Relaxed structures: Pbam Bi2Al4O9(001) on P-43m Cu3NbSe4(100)

1 cell of Bi2Al4O9(001) on 2 of Cu3NbSe4(100), with [010] along [011]; the film is strained by +3.3% and −1.9% in the plane and −0.1% along its normal. The learned potential PET-MAD placed the film on the substrate, for up to three pairs of terminations. DFT then relaxed up to 6 Å on each side of the interface, with the rest of the substrate held and the rest of the film rigid, and the same atoms of each slab alone.

The interface (32 Al, 16 Bi, 24 Cu, 8 Nb, 72 O and 32 Se atoms), relaxed in r2SCAN+rVV10:
184
Lattice="5.6223 5.6223 0 -5.6223 5.6223 0 0 0 60.48" pbc="T T F"
Cu 2.804 2.813 7.209
Se 1.373 1.376 8.344
Se -1.383 4.239 8.323
Se 1.382 7.003 8.32
Se -1.377 9.865 8.343
Cu -0.012 2.856 9.745
Cu -2.77 5.608 9.743
Cu 2.76 5.633 9.745
Cu 0.01 8.381 9.745
Nb 2.81 8.432 9.654
Nb 2.809 2.81 9.793
Se 4.21 7.029 11.115
Se 1.406 9.831 11.115
Se 1.393 4.223 11.18
Se -1.401 7.014 11.179
Cu -2.811 2.811 12.537
Cu 2.811 2.811 12.537
Se 1.397 1.397 13.934
Se -1.397 4.226 13.934
Se 4.226 4.226 13.934
Se 1.397 7.019 13.934
Nb -2.811 2.811 15.348
Cu 0 2.811 15.348
Nb 2.811 2.811 15.348
Cu -2.811 5.622 15.348
Cu 2.811 5.622 15.348
Cu 0 8.433 15.348
Se -1.397 1.397 16.763
Se -4.226 4.226 16.763
Se 1.397 4.226 16.763
Se -1.397 7.019 16.763
Cu -2.811 2.811 18.16
Cu 2.811 2.811 18.16
Se 1.397 1.397 19.556
Se -1.397 4.226 19.556
Se 4.226 4.226 19.556
Se 1.397 7.019 19.556
Nb -2.811 2.811 20.971
Cu 0 2.811 20.971
Nb 2.811 2.811 20.971
Cu -2.811 5.622 20.971
Cu 2.811 5.622 20.971
Cu 0 8.433 20.971
Se -1.397 1.397 22.385
Se -4.226 4.226 22.385
Se 1.397 4.226 22.385
Se -1.397 7.019 22.385
Cu 2.795 8.4 23.749
Cu 2.817 2.842 23.805
Se -1.384 4.196 25.088
Se 1.42 6.956 25.137
Se 1.374 1.477 25.182
Se 4.197 4.253 25.22
Cu -2.769 5.644 26.425
Cu -0.014 8.361 26.479
Nb 2.805 8.433 26.514
Cu 0.001 2.91 26.626
Nb 2.804 2.825 26.667
Cu 2.784 5.636 26.674
Se -4.277 4.3 27.787
Se -1.36 6.934 27.882
Se -1.411 1.538 28.084
Se 1.423 4.228 28.082
Cu -2.347 3.474 29.07
O -2.116 4.577 30.591
O -0.592 8.691 30.695
Bi -0.59 6.105 30.864
Bi 0.739 10.264 30.919
O -0.062 4.234 31.991
O 4.529 5.208 31.997
O -2.106 7.13 32.023
O 1.92 8.806 32.047
Al -1.865 3.671 32.179
Al -1.608 8.98 32.168
O -1.508 2.281 33.332
O 2.622 3.726 33.323
Al 1.025 4.535 33.359
O 1.077 6.288 33.444
Al 4.872 6.288 33.367
O -4.619 6.314 33.468
Al -2.886 6.408 33.461
Al 1.152 8.02 33.457
O -2.134 4.813 33.567
O -0.461 8.751 33.572
Al -1.739 3.496 34.819
O 0.154 3.894 34.803
O 4.221 5.421 34.801
Al -1.78 9.151 34.815
O -2.288 7.282 34.894
O 2.016 8.608 34.9
Bi -0.86 6.423 36.249
Bi 1.147 10.04 36.244
O -1.37 2.326 36.269
Bi 0.974 2.566 36.283
O 2.675 3.902 36.268
O -2.121 4.675 36.29
Bi 2.913 6.247 36.291
O -0.6 8.773 36.29
O 0.13 3.96 37.694
O 4.325 5.402 37.686
O -2.215 7.257 37.69
O 1.984 8.699 37.695
Al -1.755 3.518 37.753
Al -1.756 9.141 37.751
O -1.491 2.25 39.111
O 2.604 3.799 39.107
Al 1.013 4.582 39.109
O -2.029 4.786 39.109
O -4.57 6.328 39.107
O 1.059 6.33 39.111
Al 4.929 6.289 39.108
Al -2.824 6.371 39.109
Al 1.097 8.079 39.108
O -0.497 8.851 39.106
Al -1.755 3.519 40.467
O 0.13 3.959 40.524
O 4.326 5.402 40.529
O -2.213 7.258 40.528
O 1.982 8.703 40.52
Al -1.755 9.141 40.462
O -1.381 2.348 41.944
Bi 0.98 2.587 41.944
O 2.694 3.897 41.941
O -2.131 4.687 41.945
Bi 2.939 6.245 41.941
Bi -0.831 6.414 41.944
O -0.585 8.761 41.941
Bi 1.131 10.072 41.944
Al -1.755 3.518 43.422
O 0.13 3.96 43.363
O 4.325 5.402 43.355
O -2.215 7.257 43.359
O 1.984 8.699 43.364
Al -1.756 9.141 43.42
O -1.491 2.25 44.78
O 2.604 3.799 44.776
Al 1.013 4.582 44.778
O -2.029 4.786 44.778
O -4.57 6.328 44.776
O 1.059 6.33 44.78
Al 4.929 6.289 44.777
Al -2.824 6.371 44.778
Al 1.097 8.079 44.777
O -0.497 8.851 44.775
Al -1.755 3.519 46.136
Al -1.755 9.141 46.131
O 0.13 3.959 46.193
O 4.326 5.402 46.198
O -2.213 7.258 46.197
O 1.982 8.703 46.189
O -1.381 2.348 47.613
Bi 0.98 2.587 47.613
O 2.694 3.897 47.609
O -2.131 4.687 47.614
Bi 2.939 6.245 47.61
Bi -0.831 6.414 47.613
O -0.585 8.761 47.61
Bi 1.131 10.072 47.613
O 0.106 4.016 48.978
O 4.367 5.375 48.976
Al -1.754 3.527 49.068
O -2.137 7.242 49.097
O 1.965 8.76 49.095
Al -1.747 9.142 49.069
O -1.343 2.23 50.318
O 2.578 3.933 50.318
O -4.527 6.234 50.315
O 0.958 6.369 50.32
Al 0.967 4.644 50.393
Al 4.992 6.243 50.391
Al -2.8 6.349 50.518
Al 1.075 8.098 50.517
O -1.986 4.75 50.587
O -0.526 8.91 50.588
Al -1.576 3.358 51.718
Al -1.917 9.321 51.718
O 0.261 3.871 51.849
O 4.219 5.535 51.843
O -2.558 7.464 51.892
O 2.189 8.343 51.89
Bi 1.374 2.51 53.092
Bi 2.853 6.645 53.083
O -1.297 2.461 53.266
O 2.814 3.98 53.269

The strained slab of Pbam Bi2Al4O9(001) alone (32 Al, 16 Bi and 72 O atoms), relaxed in r2SCAN+rVV10:
120
Lattice="5.6223 5.6223 0 -5.6223 5.6223 0 0 0 35.84" pbc="T T F"
O -2.235 4.588 6.601
O -0.689 8.664 6.601
Bi -0.746 6.014 6.792
Bi 0.738 10.152 6.792
O -0.086 4.306 7.965
O 4.652 5.191 7.964
O -2.116 7.122 8.027
O 1.846 8.783 8.027
Al -1.941 3.677 8.146
Al -1.6 8.958 8.146
O -1.528 2.281 9.267
O 2.626 3.748 9.266
Al 1.023 4.549 9.348
Al 4.895 6.3 9.347
O -2.168 4.802 9.549
O 1.114 6.281 9.546
O -4.617 6.391 9.546
Al -2.893 6.409 9.473
Al 1.133 8.006 9.474
O -0.474 8.732 9.548
Al -1.745 3.496 10.793
O 0.144 3.869 10.761
O 4.214 5.42 10.76
Al -1.78 9.153 10.792
O -2.272 7.288 10.884
O 2.012 8.625 10.886
O -1.374 2.324 12.235
O 2.67 3.903 12.234
Bi -0.848 6.424 12.242
Bi 1.147 10.056 12.237
Bi 0.97 2.556 12.256
O -2.115 4.679 12.265
Bi 2.905 6.245 12.258
O -0.597 8.783 12.265
Al -1.756 3.52 13.727
O 0.128 3.961 13.668
O 4.324 5.404 13.66
O -2.217 7.259 13.664
O 1.983 8.701 13.669
Al -1.757 9.143 13.725
O -1.493 2.251 15.085
O 2.603 3.801 15.081
Al 1.012 4.583 15.083
O -2.03 4.788 15.083
O -4.571 6.329 15.081
O 1.058 6.332 15.085
Al 4.927 6.29 15.082
Al -2.826 6.373 15.083
Al 1.096 8.081 15.082
O -0.498 8.853 15.08
Al -1.757 3.521 16.441
Al -1.756 9.143 16.436
O 0.128 3.961 16.498
O 4.325 5.403 16.503
O -2.215 7.26 16.502
O 1.98 8.704 16.494
O -1.382 2.35 17.918
Bi 0.978 2.589 17.918
O 2.692 3.899 17.914
O -2.133 4.689 17.919
Bi 2.938 6.246 17.915
Bi -0.833 6.415 17.918
O -0.586 8.762 17.915
Bi 1.129 10.073 17.918
O 0.128 3.961 19.337
O 4.324 5.404 19.329
O -2.217 7.259 19.332
O 1.983 8.701 19.338
Al -1.756 3.52 19.396
Al -1.757 9.143 19.394
O 2.603 3.801 20.749
O -4.571 6.329 20.75
O -0.498 8.853 20.749
O -1.493 2.251 20.754
Al 1.012 4.583 20.752
O -2.03 4.788 20.752
O 1.058 6.332 20.754
Al 4.927 6.29 20.751
Al -2.826 6.373 20.752
Al 1.096 8.081 20.751
Al -1.757 3.521 22.109
Al -1.756 9.143 22.105
O 0.128 3.961 22.167
O 4.325 5.403 22.172
O -2.215 7.26 22.17
O 1.98 8.704 22.163
O -1.382 2.35 23.587
Bi 0.978 2.589 23.587
O 2.692 3.899 23.583
O -2.133 4.689 23.588
Bi 2.938 6.246 23.584
Bi -0.833 6.415 23.587
O -0.586 8.762 23.584
Bi 1.129 10.073 23.587
Al -1.755 3.529 25.042
O 0.104 4.018 24.952
O 4.365 5.377 24.95
Al -1.748 9.144 25.043
O -2.139 7.243 25.071
O 1.964 8.762 25.069
O -1.344 2.232 26.292
O 2.577 3.935 26.291
O -4.528 6.235 26.289
O 0.956 6.371 26.294
Al 0.966 4.646 26.367
Al 4.991 6.245 26.364
Al -2.801 6.351 26.492
Al 1.073 8.1 26.491
O -1.987 4.752 26.561
O -0.527 8.912 26.561
Al -1.578 3.36 27.692
Al -1.918 9.323 27.692
O 0.26 3.873 27.823
O 4.218 5.537 27.817
O -2.559 7.466 27.865
O 2.187 8.345 27.864
Bi 1.372 2.512 29.066
Bi 2.852 6.647 29.057
O -1.298 2.462 29.24
O 2.813 3.981 29.243
